Relaxed surfaces of CuNi3O4 (Cmmm)

Miller indices refer to the conventional cell with roughly a = 8.5 Å, b = 5.9 Å, c = 2.9 Å. A slab's termination, or an adsorbate's site, needn't be the most stable one. Unless it was free, the lattice is the bulk crystal's, which may come from another functional.

A (100) slab (6 Cu, 18 Ni and 24 O atoms), relaxed in r2SCAN+U with the first 16 atoms held:
48
Lattice="5.8019 0 0 0 5.8251 0 0 0 25.3136" pbc="T T F"
O 2.899 2.913 11.463
O 5.8 2.913 11.463
Ni 1.449 1.456 11.655
Ni 4.35 1.456 11.655
Ni 1.449 4.369 11.655
Ni 4.35 4.369 11.655
O 2.9 0 11.846
O 5.801 0 11.846
Ni 2.898 0 13.851
Ni 5.799 0 13.851
O 1.447 1.538 13.851
O 4.348 1.538 13.851
Cu 2.898 2.913 13.851
Cu 5.799 2.913 13.851
O 1.447 4.287 13.851
O 4.348 4.287 13.851
O 0.004 0 7.13
O 2.905 0 7.13
Ni 1.454 1.428 7.33
Ni 4.355 1.428 7.33
Ni 1.454 4.397 7.33
Ni 4.355 4.397 7.33
O 0.004 2.913 7.417
O 2.905 2.913 7.417
Cu 0.001 0 9.446
Cu 2.901 0 9.446
Ni 2.9 2.913 9.449
Ni 5.801 2.913 9.449
O 1.45 1.385 9.47
O 4.351 1.385 9.47
O 1.45 4.44 9.47
O 4.351 4.44 9.47
O 2.896 0 15.858
O 5.797 0 15.858
Ni 1.446 1.446 16.053
Ni 4.347 1.446 16.053
Ni 1.446 4.379 16.053
Ni 4.347 4.379 16.053
O 2.899 2.913 16.219
O 5.8 2.913 16.219
O 1.444 1.399 18.207
O 4.345 1.399 18.207
Ni 2.893 2.913 18.192
Ni 5.794 2.913 18.192
O 1.444 4.426 18.207
O 4.345 4.426 18.207
Cu 2.897 0 18.306
Cu 5.798 0 18.306
